Relaxed structures from a DFT study of O on P's site in In4AsP3 (P-43m)

They can include metastable forms and reference structures, such as a clean host or a free molecule. Learned potentials proposed many of the starting structures, and made any amorphous part.

A periodic cell (As6In24OP17, charge +1), relaxed in r2SCAN+rVV10:
48
Lattice="-5.9341 -5.9341 5.9341 -5.9341 5.9341 5.9341 -5.9341 0 -11.8683" pbc="T T T"
P -8.838 0.076 -8.922
In -7.317 1.643 -7.563
As -5.904 0.075 -6.01
P -8.848 2.987 -5.973
As -11.889 -5.855 -5.868
P -8.954 -2.944 -5.902
As -11.857 -0.074 -5.88
In -7.421 -1.462 -4.493
In -10.338 1.505 -4.466
In -10.483 -4.285 -4.306
In -13.251 -1.637 -4.296
O -11.862 -2.965 -2.975
P -8.956 -0.066 -2.999
P -2.967 0.014 -2.968
P -11.866 2.955 -2.973
P -14.778 -0.059 -2.943
P -5.967 2.971 -2.946
In -10.491 -1.64 -1.65
In -7.415 -4.416 -1.523
In -16.308 -1.459 -1.451
In -4.422 -1.527 -1.529
In -13.396 1.514 -1.475
In -7.479 1.457 -1.518
In -10.351 4.412 -1.515
P -8.955 -2.979 -0.072
As -11.875 -0.067 -0.064
As -5.927 -0.009 -0.017
P -8.899 2.95 -0.005
In -10.367 -4.404 1.52
In -13.402 -1.461 1.525
In -7.453 -1.527 1.453
In -10.344 1.447 1.472
In -4.458 1.524 1.516
In -7.446 4.412 1.523
P -5.901 -2.963 2.934
P -11.858 2.964 2.897
P -8.9 -0.052 2.965
P -14.892 0.069 2.976
P -5.944 2.969 3.032
In -7.432 -4.401 4.408
In -4.394 -1.463 4.391
In -10.348 -1.532 4.47
In -7.455 1.447 4.456
As -11.873 -0.011 5.94
P -8.899 2.952 5.932
P -8.847 -2.98 5.998
In -10.324 1.458 7.44
In -7.444 4.418 7.437

A periodic cell (As6In24OP17, charge +3), relaxed in r2SCAN+rVV10:
48
Lattice="-5.9341 -5.9341 5.9341 -5.9341 5.9341 5.9341 -5.9341 0 -11.8683" pbc="T T T"
P -8.748 0.101 -9.007
In -7.266 1.34 -7.342
P -8.755 -2.903 -6.113
P -8.886 2.906 -6.071
As -5.972 -0.069 -5.657
In -10.115 -4.601 -4.945
In -10.307 1.466 -4.44
In -7.5 -1.626 -4.299
In -4.389 1.478 -4.293
P -11.761 3.033 -3.064
P -9.028 -0.147 -2.931
P -2.937 -0.056 -2.93
P -6.01 2.9 -2.897
P -9.891 -4.931 -2.467
O -11.058 -3.777 -2.085
In -13.29 1.531 -1.716
In -4.443 -1.546 -1.515
In -7.574 1.418 -1.481
In -7.568 -4.31 -1.398
In -10.501 4.552 -1.447
In -10.282 -1.69 -1.318
As -11.913 -0.005 -0.09
P -8.979 3.011 -0.078
As -5.918 0.014 -0.042
P -8.834 -2.92 0.288
In -13.112 -1.837 1.222
In -4.402 1.529 1.435
In -10.381 1.523 1.47
In -7.484 4.398 1.466
In -7.356 -1.362 1.605
P -5.863 -2.91 2.938
P -5.939 2.94 2.87
P -8.927 0.065 2.965
P -11.901 2.88 3.012
In -7.399 -4.378 4.31
In -4.305 -1.44 4.287
In -10.437 -1.444 4.351
In -7.439 1.564 4.392
P -8.939 -2.974 5.79
As -5.832 0.02 5.829
As -5.957 5.876 5.771
As -11.973 -0.008 5.879
P -8.895 2.964 5.921
In -7.724 -1.202 7.019
In -10.44 1.531 7.338
In -7.41 4.41 7.374
P -8.924 0.031 8.818
In -10.356 -1.554 10.208

A periodic cell (As6In24OP17, charge -1), relaxed in r2SCAN+rVV10:
48
Lattice="-5.9341 -5.9341 5.9341 -5.9341 5.9341 5.9341 -5.9341 0 -11.8683" pbc="T T T"
P -8.937 0.01 -8.855
In -7.401 1.927 -7.875
In -10.406 -1.479 -7.388
As -6.008 0.203 -6.184
P -8.869 -2.951 -5.953
P -8.939 2.924 -5.962
As -11.902 -5.826 -5.812
As -11.996 -0.216 -5.723
In -7.374 -1.398 -4.58
In -10.41 1.46 -4.47
In -10.295 -4.309 -4.323
In -13.337 -1.937 -4.003
O -11.31 -2.978 -2.973
P -8.871 -0.006 -3.036
P -2.972 -0.007 -2.995
P -11.871 2.963 -2.976
In -10.272 -1.636 -1.659
In -7.445 1.51 -1.55
In -4.426 -1.534 -1.541
In -13.381 1.482 -1.534
In -10.378 4.469 -1.528
In -16.335 -1.431 -1.41
As -11.839 -0.121 -0.129
P -8.863 -3 -0.03
As -5.954 -0.016 -0.03
P -8.911 2.97 -0.032
In -10.376 -4.469 1.429
In -13.393 -1.555 1.44
In -10.364 1.437 1.426
In -7.437 -1.526 1.501
In -4.444 1.486 1.505
In -7.429 4.376 1.531
In -1.556 -1.491 1.553
P -11.854 -2.982 2.916
P -14.788 -0.011 2.943
P -11.858 2.979 2.857
P -5.94 -2.978 2.981
P -8.902 -0.012 2.957
P -5.94 2.932 3.051
In -7.486 -4.41 4.442
In -10.357 -1.535 4.418
In -13.322 1.501 4.388
In -7.423 1.4 4.526
As -11.858 -0.023 5.937
P -8.903 2.958 5.936
P -8.921 -2.963 5.954
In -10.348 1.491 7.464
P -8.915 -0.03 8.913

A periodic cell (As6In24OP17, charge -3), relaxed in r2SCAN+rVV10:
48
Lattice="-5.9341 -5.9341 5.9341 -5.9341 5.9341 5.9341 -5.9341 0 -11.8683" pbc="T T T"
In -7.432 -1.458 -10.333
P -8.912 -0.035 -8.825
In -7.014 1.765 -8.073
In -10.319 -1.603 -7.411
P -8.738 2.88 -6.129
As -5.97 0.084 -6.05
P -8.887 -3.059 -5.876
As -11.833 -0.06 -5.871
As -11.743 -5.848 -5.773
In -7.432 -1.448 -4.522
In -10.256 1.597 -4.528
In -4.428 1.441 -4.431
In -13.44 -1.372 -4.265
In -10.419 -4.182 -3.921
P -5.989 -2.981 -2.975
P -8.908 0.025 -3.027
P -11.836 2.947 -2.993
P -5.922 2.945 -2.961
P -2.967 -0.025 -2.899
O -12.573 -1.932 -2.43
In -10.415 -1.878 -2.084
In -7.48 -4.484 -1.5
In -4.467 -1.558 -1.497
In -13.312 1.466 -1.467
In -7.484 1.507 -1.515
In -10.344 4.421 -1.487
In -16.259 -1.48 -1.412
As -11.689 -0.149 -0.179
P -8.99 -2.991 -0.062
As -5.979 -0.021 0.017
P -8.915 2.939 0.065
In -13.312 -1.525 1.356
In -7.566 -1.537 1.481
In -10.459 1.435 1.494
In -4.444 1.435 1.589
In -7.443 4.397 1.566
P -14.768 -0.105 2.935
P -6.063 -2.948 3
P -8.939 0 3.007
P -5.933 2.956 3.044
In -7.412 -4.486 4.544
In -10.341 -1.569 4.484
In -7.436 1.449 4.487
As -11.87 -0.025 5.97
P -8.904 2.966 5.962
P -8.868 -2.986 6.069
In -10.456 1.587 7.474
P -9.021 0.132 8.943

A periodic cell (As6In24OP17, charge -2, atomic moments summing to 0.5 μB), relaxed in r2SCAN+rVV10:
48
Lattice="-5.9341 -5.9341 5.9341 -5.9341 5.9341 5.9341 -5.9341 0 -11.8683" pbc="T T T"
In -7.462 1.941 -7.9
In -10.389 -1.5 -7.372
As -6.028 0.206 -6.191
P -8.878 -2.97 -5.923
P -8.938 2.925 -5.948
As -11.899 -5.856 -5.834
As -11.988 -0.201 -5.739
In -7.38 -1.4 -4.574
In -10.394 1.455 -4.458
In -10.384 -4.268 -4.292
In -13.311 -1.952 -4.011
P -14.827 -0.042 -2.953
P -8.863 -0.007 -3.015
P -2.979 -0.024 -3.008
P -11.858 2.955 -2.979
O -11.367 -2.936 -2.913
In -10.291 -1.617 -1.625
In -7.437 1.521 -1.554
In -4.434 -1.537 -1.542
In -13.388 1.503 -1.527
In -10.379 4.484 -1.537
In -16.33 -1.449 -1.423
As -11.853 -0.098 -0.102
P -8.852 -2.986 -0.014
As -5.955 -0.022 -0.029
P -8.914 2.974 -0.037
In -10.374 -4.474 1.413
In -10.368 1.443 1.433
In -13.4 -1.553 1.466
In -7.426 -1.532 1.527
In -1.555 -1.524 1.536
In -4.426 1.469 1.498
In -7.419 4.381 1.508
P -11.829 -2.979 2.917
P -14.811 0.012 2.926
P -11.858 2.984 2.858
P -5.92 -2.989 2.992
P -8.892 0.004 2.959
P -3.002 -0.03 3.001
P -5.925 2.934 3.013
In -7.482 -4.433 4.428
In -10.335 -1.536 4.42
In -13.341 1.514 4.374
In -7.387 1.417 4.504
P -8.904 -2.977 5.948
As -11.852 -0.007 5.916
P -8.905 2.942 5.912
In -10.331 1.483 7.468

A periodic cell (As6In24OP17, atomic moments summing to 0.5 μB), relaxed in r2SCAN+rVV10:
48
Lattice="-5.9341 -5.9341 5.9341 -5.9341 5.9341 5.9341 -5.9341 0 -11.8683" pbc="T T T"
P -8.84 0.049 -8.902
In -7.298 1.662 -7.603
In -10.326 -1.484 -7.461
As -5.927 0.063 -6.015
P -8.85 2.956 -5.981
As -11.849 -5.873 -5.876
P -8.931 -2.982 -5.921
As -11.867 -0.083 -5.881
In -7.433 -1.475 -4.501
In -10.335 1.492 -4.467
In -10.489 -4.268 -4.282
In -13.232 -1.68 -4.276
O -11.858 -2.982 -2.977
P -14.776 -0.056 -2.976
P -8.938 -0.061 -2.991
P -2.957 -0.001 -2.974
P -11.855 2.954 -2.984
P -5.947 2.958 -2.979
In -10.491 -1.681 -1.689
In -7.427 -4.421 -1.529
In -16.285 -1.47 -1.471
In -4.426 -1.534 -1.532
In -13.373 1.49 -1.497
In -7.462 1.465 -1.534
In -10.35 4.428 -1.524
P -8.933 -2.964 -0.064
As -11.842 -0.081 -0.077
As -5.92 -0.005 -0.017
P -8.896 2.952 -0.018
In -10.349 -4.427 1.489
In -13.392 -1.479 1.497
In -7.437 -1.532 1.464
In -10.346 1.447 1.462
In -4.421 1.511 1.508
In -7.43 4.402 1.51
P -5.903 -2.977 2.949
P -14.87 0.047 2.946
P -11.859 2.959 2.897
P -8.892 -0.041 2.959
P -5.927 2.956 3.012
In -7.425 -4.426 4.426
In -10.351 -1.538 4.443
In -7.436 1.446 4.456
As -11.867 -0.011 5.925
P -8.891 2.953 5.929
P -8.85 -2.967 5.972
In -10.327 1.462 7.438
In -7.434 4.427 7.432

A periodic cell (As6In24OP17, charge +2, atomic moments summing to 0.5 μB), relaxed in r2SCAN+rVV10:
48
Lattice="-5.9341 -5.9341 5.9341 -5.9341 5.9341 5.9341 -5.9341 0 -11.8683" pbc="T T T"
P -8.737 0.096 -8.965
In -10.219 -1.491 -7.553
In -7.235 1.38 -7.306
P -8.733 -2.976 -6.105
P -8.84 2.938 -6.064
As -5.973 -0.115 -5.667
In -9.875 -4.861 -4.932
In -10.271 1.476 -4.488
In -7.524 -1.642 -4.295
In -4.468 1.53 -4.322
P -11.733 3.037 -3.102
P -6.111 3.004 -3.001
P -9.032 -0.138 -2.923
P -2.974 -0.013 -2.945
P -9.901 -4.923 -2.441
O -11.062 -3.765 -2.056
In -13.209 1.528 -1.718
In -4.436 -1.554 -1.527
In -7.533 1.46 -1.523
In -10.462 4.546 -1.482
In -7.557 -4.336 -1.407
In -10.289 -1.703 -1.302
As -11.914 -0.052 -0.092
As -5.916 0.014 -0.061
P -8.969 3.004 -0.081
P -8.816 -2.932 0.286
In -10.4 1.501 1.432
In -4.39 1.498 1.439
In -13.524 -1.423 1.463
In -7.508 4.42 1.47
In -7.365 -1.352 1.599
P -5.955 2.924 2.843
P -5.859 -2.906 2.924
P -8.949 0.054 2.969
P -11.895 2.868 3.004
In -7.379 -4.385 4.312
In -10.472 -1.493 4.333
In -4.429 4.321 4.274
In -7.438 1.545 4.382
P -8.938 -2.986 5.787
As -5.827 0.005 5.822
As -11.954 -0.016 5.889
P -8.878 2.968 5.92
In -7.735 -1.198 7.021
In -10.415 1.524 7.347
In -7.392 4.439 7.366
P -8.912 0.025 8.841
As -11.851 -0.058 11.696

A periodic cell (As6In24OP17, charge -1), relaxed in r2SCAN+rVV10:
48
Lattice="-5.9341 -5.9341 5.9341 -5.9341 5.9341 5.9341 -5.9341 0 -11.8683" pbc="T T T"
In -7.419 -1.444 -10.337
In -7.513 1.663 -7.532
In -10.344 -1.529 -7.383
As -5.895 0.137 -6.067
P -8.839 -2.974 -5.932
P -8.939 3.001 -5.904
As -11.904 -0.106 -5.806
As -11.788 -5.715 -5.69
In -7.392 -1.403 -4.534
In -10.358 1.496 -4.4
In -13.484 -1.591 -4.261
In -10.332 -4.02 -4.027
P -8.907 -0.038 -2.985
P -11.861 2.981 -2.961
O -12.463 -2.857 -2.87
P -14.882 0.032 -2.895
P -2.945 0.013 -2.938
In -10.457 -1.954 -1.968
In -10.308 4.465 -1.559
In -7.419 -4.427 -1.513
In -4.431 -1.534 -1.536
In -13.317 1.476 -1.467
In -7.468 1.495 -1.537
In -16.36 -1.385 -1.357
As -11.727 -0.198 -0.219
P -8.9 -2.945 -0.047
As -5.945 -0.006 -0.009
P -8.896 2.976 -0.006
In -13.306 -1.475 1.446
In -10.377 1.423 1.408
In -10.3 -4.4 1.49
In -7.464 -1.516 1.497
In -4.479 1.517 1.541
In -7.432 4.418 1.538
P -14.766 0.005 2.917
P -11.858 2.959 2.876
P -11.855 -2.979 2.952
P -5.956 -2.949 3.006
P -8.906 0.003 2.974
P -3.003 0.02 2.992
P -5.943 2.992 3.073
In -10.368 -1.515 4.434
In -7.415 -4.437 4.509
In -7.441 1.453 4.507
P -8.933 -2.977 5.972
As -11.845 0.008 5.96
P -8.888 2.995 5.964
In -10.364 1.542 7.48

A periodic cell (As6In24OP17, charge -1), relaxed in r2SCAN+rVV10:
48
Lattice="-5.9341 -5.9341 5.9341 -5.9341 5.9341 5.9341 -5.9341 0 -11.8683" pbc="T T T"
In -7.415 -1.438 -10.332
In -7.526 1.678 -7.504
In -10.347 -1.524 -7.391
As -5.882 0.143 -6.077
P -8.802 -2.964 -5.969
P -8.952 3 -5.88
As -11.904 -0.112 -5.8
As -11.782 -5.714 -5.697
In -7.381 -1.393 -4.542
In -10.365 1.491 -4.391
In -13.505 -1.561 -4.245
In -10.215 -4.09 -4.098
P -8.928 -0.068 -2.991
P -5.919 2.933 -2.974
P -11.861 2.982 -2.961
P -2.937 0.012 -2.934
P -14.907 0.058 -2.889
O -12.577 -2.7 -2.715
In -10.493 -2.032 -2.044
In -10.301 4.463 -1.571
In -7.404 -4.425 -1.503
In -4.43 -1.531 -1.537
In -13.294 1.455 -1.473
In -7.488 1.476 -1.54
In -16.356 -1.394 -1.36
As -11.698 -0.211 -0.231
P -8.924 -2.949 -0.073
As -5.95 -0.007 -0.01
P -8.898 2.977 -0.007
In -13.269 -1.491 1.429
In -10.387 1.425 1.405
In -10.292 -4.406 1.492
In -7.492 -1.509 1.479
In -4.485 1.514 1.544
In -7.429 4.415 1.539
P -14.711 -0.024 2.92
P -11.858 2.966 2.875
P -5.975 -2.931 2.998
P -8.918 0.002 2.976
P -2.996 0.031 2.995
P -5.946 2.985 3.078
In -10.372 -1.524 4.44
In -7.412 -4.426 4.512
In -7.447 1.447 4.512
P -8.929 -2.976 5.987
As -11.837 0.009 5.969
P -8.885 3.003 5.966
In -10.375 1.565 7.484

A periodic cell (As12In48OP35, charge +1), relaxed in r2SCAN+rVV10:
96
Lattice="5.9341 11.8683 5.9341 5.9341 5.9341 -11.8683 -5.9341 11.8683 -5.9341" pbc="T T T"
In 1.38 19.434 -16.181
P -0.003 14.841 -14.84
P 2.907 17.867 -14.815
In 4.437 13.349 -13.36
In 1.512 16.283 -13.373
In 4.386 25.206 -13.378
As -0.003 11.871 -11.865
P 2.976 14.826 -11.863
As 0.02 17.866 -11.929
P 2.913 20.761 -11.928
As 5.907 6.004 -11.81
P 3.016 8.902 -11.818
As 5.952 11.82 -11.817
In 1.526 13.35 -10.356
In -1.5 16.327 -10.408
In 4.43 16.304 -10.366
In 1.514 19.315 -10.354
In 4.401 22.235 -10.396
In 7.432 25.245 -10.36
In 4.549 10.254 -10.25
P 3.026 6.004 -8.929
P -0.009 8.915 -8.903
O 5.936 8.913 -8.91
P 3.02 11.816 -8.889
P 8.839 11.811 -8.923
P -2.99 11.882 -8.893
P -0.01 14.84 -8.904
P 5.935 14.84 -8.905
P 2.971 17.806 -8.902
P 5.932 20.784 -8.904
P 2.963 23.731 -8.912
In 4.547 7.563 -7.563
In 7.314 10.246 -7.568
In 7.439 16.309 -7.451
In 4.428 25.244 -7.456
In 1.484 10.376 -7.441
In -1.549 13.39 -7.418
In 4.421 13.393 -7.445
In 1.502 16.307 -7.442
In 4.422 19.327 -7.441
In 1.503 22.235 -7.441
In 7.46 22.244 -7.421
P 2.975 2.979 -5.954
P 3.021 8.925 -6.001
As 5.916 11.811 -6.001
P -2.982 8.916 -5.924
As -0.013 11.881 -5.926
P 2.966 14.843 -5.938
P 8.889 14.831 -5.949
P -3.031 14.861 -5.882
As 0.001 17.818 -5.926
As 5.934 17.813 -5.942
P 2.959 20.779 -5.927
In 1.53 7.452 -4.476
In 7.443 13.339 -4.471
In -1.547 10.397 -4.419
In 4.423 10.367 -4.423
In 1.512 13.383 -4.431
In -1.497 16.302 -4.436
In 4.427 16.31 -4.432
In 10.349 16.285 -4.44
In 1.498 19.337 -4.406
In 7.424 19.324 -4.434
In 4.411 22.245 -4.421
P 0.002 2.981 -2.975
P -2.962 5.935 -2.969
P 2.979 5.948 -2.986
P 0.002 8.904 -2.979
P 5.935 8.907 -2.972
P 2.978 11.881 -2.97
P 0.004 14.841 -2.972
P 5.966 14.844 -3.003
P 2.966 17.814 -2.968
P -0.031 20.782 -2.933
In 1.514 4.445 -1.532
In 4.431 7.448 -1.51
In 1.511 10.372 -1.517
In -1.493 13.382 -1.508
In 4.451 13.398 -1.519
In 1.512 16.301 -1.515
In 7.478 16.334 -1.532
In 4.414 19.332 -1.509
In 1.487 22.268 -1.468
P 2.971 8.91 -0.006
As 0.006 11.873 -0.001
As 5.936 11.877 -0.002
P 2.98 14.846 -0.011
As -0.003 17.799 -0.008
As 5.94 17.814 -0.026
In 1.512 7.462 1.498
In 4.425 10.376 1.506
In 1.511 13.397 1.498
In 7.441 13.395 1.494
In 4.435 16.31 1.493
P 2.963 11.883 2.962
In 4.42 13.392 4.41

A periodic cell (As12In48OP35, charge -1), relaxed in r2SCAN+rVV10:
96
Lattice="5.9341 11.8683 5.9341 5.9341 5.9341 -11.8683 -5.9341 11.8683 -5.9341" pbc="T T T"
In 1.587 19.438 -16.162
P 2.967 11.865 -14.812
P -0.008 14.854 -14.824
P 2.984 17.803 -14.789
In 4.427 13.287 -13.256
In 1.455 16.351 -13.333
As -0.131 18.002 -12.06
As -0.008 11.882 -11.862
P 2.944 14.856 -11.862
P 2.992 20.745 -11.869
P 2.972 8.914 -11.836
As 5.943 23.751 -11.848
As 5.958 6.044 -11.745
As 5.81 11.679 -11.667
In -1.512 16.406 -10.452
In 7.401 13.317 -10.388
In 4.432 16.291 -10.361
In 1.457 19.284 -10.426
In 4.426 22.229 -10.362
In 1.511 13.382 -10.342
In 7.457 19.312 -10.338
In 7.449 25.26 -10.327
In 4.481 9.961 -9.945
P -0.026 14.899 -8.953
P 2.963 5.958 -8.893
P 0.016 8.911 -8.894
O 6.516 8.906 -8.899
P -2.973 11.883 -8.884
P 2.964 11.858 -8.907
P 5.938 14.82 -8.906
P 2.942 17.809 -8.939
P 8.92 17.803 -8.877
P 0.004 20.769 -8.915
P 5.933 20.775 -8.894
P 2.957 23.737 -8.91
In 4.472 7.86 -7.849
In 7.522 10.24 -7.571
In 4.421 13.346 -7.455
In -1.51 13.423 -7.458
In 1.513 16.293 -7.458
In 4.4 19.311 -7.462
In 1.504 10.4 -7.404
In 7.431 16.293 -7.447
In 10.355 19.33 -7.398
In 1.499 22.229 -7.443
In 7.448 22.223 -7.41
In 4.415 25.251 -7.443
As 5.97 11.765 -6.045
As 5.9 17.797 -5.955
P 2.956 2.982 -5.94
P -2.966 8.913 -5.915
P 2.964 8.896 -5.945
As -0.045 11.884 -5.918
P 2.966 14.821 -5.943
P 8.902 14.843 -5.935
P -2.951 14.878 -5.929
As 0.043 17.834 -5.936
P 2.973 20.785 -5.929
In 4.426 10.349 -4.462
In 7.424 13.323 -4.493
In 7.431 19.288 -4.452
In 1.512 7.45 -4.432
In -1.506 10.343 -4.377
In 1.503 13.369 -4.429
In -1.462 16.322 -4.441
In 4.413 16.289 -4.433
In 10.339 16.324 -4.408
In 1.519 19.347 -4.396
In 4.435 22.238 -4.407
P 2.976 11.858 -2.98
P 0.018 14.846 -2.958
P 5.931 14.802 -3.005
P -2.931 17.814 -2.986
P 2.976 17.812 -2.957
P -0.001 2.974 -2.946
P 2.946 5.938 -2.949
P -0.022 8.841 -2.908
P 0.017 20.815 -2.921
In 1.46 4.468 -1.452
In 4.434 7.442 -1.515
In 1.524 10.332 -1.519
In -1.46 13.36 -1.484
In 4.426 13.369 -1.512
In 1.516 16.308 -1.491
In 7.437 16.295 -1.541
In -1.499 19.321 -1.498
In 4.439 19.329 -1.499
In 1.495 22.306 -1.423
P 2.961 8.872 0.013
As 0.045 11.849 0.013
As 5.931 11.87 0.011
P 2.975 14.835 0.007
As 5.934 17.795 -0.002
In 4.419 10.353 1.516
In 7.44 13.393 1.518
In 4.428 16.301 1.521

A periodic cell (As12In48OP35, atomic moments summing to 0.5 μB), relaxed in r2SCAN+rVV10:
96
Lattice="5.9341 11.8683 5.9341 5.9341 5.9341 -11.8683 -5.9341 11.8683 -5.9341" pbc="T T T"
In 1.375 19.466 -16.142
P -0.001 14.837 -14.836
P 2.918 17.851 -14.83
In 1.509 16.299 -13.369
In 4.426 19.308 -13.372
In 4.397 25.213 -13.377
In 4.44 13.346 -13.347
As 0.006 11.867 -11.863
P -2.958 14.843 -11.876
P 2.971 14.831 -11.865
As -0.005 17.867 -11.931
P 2.92 20.77 -11.919
As 5.931 23.731 -11.868
As 5.939 6.001 -11.803
P 3.013 8.909 -11.82
As 5.92 11.81 -11.806
In -1.492 16.327 -10.397
In 4.432 16.296 -10.361
In 1.51 19.309 -10.37
In 4.405 22.219 -10.388
In 7.439 25.242 -10.355
In 1.529 13.353 -10.35
In 4.558 10.213 -10.207
P 3.017 5.986 -8.907
P 0 8.905 -8.899
O 5.939 8.906 -8.902
P 3.011 11.823 -8.901
P 8.854 11.822 -8.901
P -2.978 11.875 -8.887
P -0.005 14.84 -8.908
P 5.936 14.83 -8.901
P 2.964 17.803 -8.905
P 5.936 20.779 -8.9
P 2.968 23.731 -8.911
In 4.561 7.597 -7.596
In 7.309 10.211 -7.597
In 1.504 10.37 -7.436
In -1.537 13.393 -7.417
In 4.427 13.367 -7.438
In 1.503 16.296 -7.441
In 7.44 16.298 -7.445
In 4.423 19.316 -7.444
In 10.362 19.315 -7.432
In 1.508 22.23 -7.441
In 7.465 22.226 -7.416
In 4.43 25.239 -7.446
P 3.012 8.904 -5.985
As 5.947 11.808 -5.997
As 0.013 5.935 -5.945
P -2.971 8.91 -5.924
As -0.012 11.872 -5.931
P -3.017 14.843 -5.889
P 2.969 14.833 -5.936
P 8.899 14.832 -5.939
As 0 17.811 -5.929
As 5.935 17.81 -5.937
P 2.966 20.773 -5.925
In 1.532 7.453 -4.458
In 7.439 13.34 -4.465
In -1.534 10.386 -4.409
In 4.428 10.366 -4.438
In 1.506 13.377 -4.428
In -1.511 16.301 -4.43
In 4.43 16.298 -4.431
In 10.359 16.299 -4.434
In 1.5 19.325 -4.409
In 7.444 19.313 -4.43
In 4.423 22.238 -4.417
P 0.004 2.973 -2.965
P -2.962 5.932 -2.961
P 2.971 5.938 -2.977
P -0.002 8.895 -2.968
P 5.937 8.905 -2.973
P 2.976 11.873 -2.972
P -0.002 14.838 -2.967
P 5.958 14.835 -2.99
P 2.971 17.807 -2.966
P -0.016 20.779 -2.937
In 1.508 4.442 -1.504
In 4.431 7.444 -1.512
In 1.511 10.36 -1.514
In 4.443 13.385 -1.515
In 1.51 16.295 -1.51
In 7.475 16.319 -1.528
In 4.426 19.318 -1.501
In 1.491 22.263 -1.464
P 2.969 8.9 -0.001
As 0.008 11.869 -0.002
As 5.936 11.871 0.002
P 2.978 14.839 -0.003
In 1.509 7.435 1.501
In 4.426 10.364 1.511
In 1.511 13.384 1.508
In 7.446 13.386 1.504
In 4.436 16.302 1.506
P 2.971 11.876 2.972

A periodic cell (As12In48OP35, charge -1), relaxed in r2SCAN+rVV10:
96
Lattice="5.9341 11.8683 5.9341 5.9341 5.9341 -11.8683 -5.9341 11.8683 -5.9341" pbc="T T T"
As 0.127 18.011 -17.585
In 1.534 19.704 -15.915
P 2.972 11.867 -14.825
P -0.002 14.851 -14.837
P 2.957 23.712 -14.834
In 1.523 16.327 -13.395
In 4.437 19.29 -13.358
In 4.45 13.327 -13.322
As -0.029 17.913 -11.986
As -0.004 11.887 -11.87
P 2.972 14.846 -11.879
P 2.945 20.789 -11.926
As 5.918 11.773 -11.774
In 1.511 13.402 -10.369
In 4.459 16.297 -10.384
In -1.489 16.367 -10.435
In 1.525 19.332 -10.415
In 4.411 22.219 -10.407
In 7.438 25.247 -10.352
In 4.357 10.268 -10.226
P -2.973 11.886 -8.895
P 2.936 11.895 -8.88
P 5.95 14.826 -8.916
P -0.001 14.889 -8.941
P 2.978 17.812 -8.947
P 5.942 20.774 -8.919
P 2.968 23.735 -8.931
O 5.326 9.011 -8.805
In 7.344 9.929 -7.909
In 4.35 7.585 -7.558
In -1.511 13.419 -7.463
In 1.542 16.307 -7.466
In 7.454 16.289 -7.456
In 4.422 19.319 -7.468
In 1.507 22.237 -7.463
In 4.417 25.252 -7.466
In 1.47 10.39 -7.429
In 4.481 13.332 -7.428
In 10.418 19.29 -7.372
In 7.436 22.232 -7.436
As 6.063 11.678 -6.161
P 2.985 14.812 -5.96
As 5.914 17.79 -5.964
P 2.967 2.979 -5.946
P -2.972 8.907 -5.925
P 2.939 8.935 -5.93
As -0.03 11.889 -5.926
P -2.948 14.846 -5.943
P 8.929 14.853 -5.939
As 0.058 17.837 -5.942
P 2.975 20.784 -5.943
P 8.889 20.755 -5.926
In 7.438 13.282 -4.56
In 4.488 10.403 -4.511
In -1.497 16.345 -4.472
In 10.403 16.352 -4.457
In 1.516 7.426 -4.442
In -1.505 10.347 -4.405
In 1.505 13.388 -4.433
In 4.421 16.283 -4.444
In 7.402 19.299 -4.447
In 1.519 19.36 -4.395
In 4.417 22.249 -4.425
P 0.002 2.974 -2.953
P 2.978 5.94 -2.976
P 0.011 8.861 -2.955
P 5.943 8.912 -3.001
P -2.946 11.868 -2.974
P 3 11.863 -3.014
P -0.015 14.84 -2.984
P 5.955 14.781 -3.044
P 2.972 17.798 -2.971
P 8.885 17.81 -2.996
P 5.922 20.773 -2.969
P 0.03 20.83 -2.903
In 7.433 16.271 -1.552
In 1.528 4.427 -1.493
In 4.455 7.45 -1.528
In 1.548 10.347 -1.541
In 4.436 13.374 -1.534
In 1.492 16.289 -1.524
In -1.522 19.303 -1.533
In 4.413 19.314 -1.505
In 1.49 22.35 -1.391
P 2.992 8.896 -0.007
As 0.061 11.857 -0.009
As 5.938 11.873 -0.007
P 2.98 14.838 -0.019
As 0.006 17.811 -0.009
As 5.934 17.783 -0.02
In 1.535 7.42 1.503
In 4.442 10.362 1.518
In 1.542 13.374 1.515
In 7.44 13.393 1.508
In 4.426 16.29 1.51
P 3.007 11.88 2.997
